Relaxed crystal structures

PbMg(CO3)2 (R-3c), relaxed in r2SCAN:
{"group": "R-3c", "cell": {"a": 4.928, "c": 33.234}, "sites": [["Pb", "6a", 0, 0, 0.25], ["Mg", "6b", 0, 0, 0], ["C", "12c", 0, 0, 0.1307], ["O", "36f", 0.2232, -0.0633, 0.1299]]}

KAl(CO3)2 (R-3), relaxed in PBE:
{"group": "R-3", "cell": {"a": 4.753, "c": 18.212}, "sites": [["K", "3a", 0, 0, 0], ["Al", "3b", 0, 0, 0.5], ["C", "6c", 0, 0, 0.2255], ["O", "18f", 0.2328, -0.066, 0.2277]]}

CsAl(CO3)2 (R-3c), relaxed in r2SCAN:
{"group": "R-3c", "cell": {"a": 4.723, "c": 40.736}, "sites": [["Cs", "6a", 0, 0, 0.25], ["Al", "6b", 0, 0, 0], ["C", "12c", 0, 0, 0.1409], ["O", "36f", 0.2303, -0.0691, 0.1398]]}

KAl(CO3)2 (R-3c), relaxed in r2SCAN:
{"group": "R-3c", "cell": {"a": 4.7, "c": 35.685}, "sites": [["K", "6a", 0, 0, 0.25], ["Al", "6b", 0, 0, 0], ["C", "12c", 0, 0, 0.137], ["O", "36f", 0.2343, -0.0651, 0.1359]]}

KGa(CO3)2 (R-3), relaxed in r2SCAN:
{"group": "R-3", "cell": {"a": 4.749, "c": 18.231}, "sites": [["K", "3a", 0, 0, 0], ["Ga", "3b", 0, 0, 0.5], ["C", "6c", 0, 0, 0.2269], ["O", "18f", 0.2424, -0.0491, 0.2291]]}
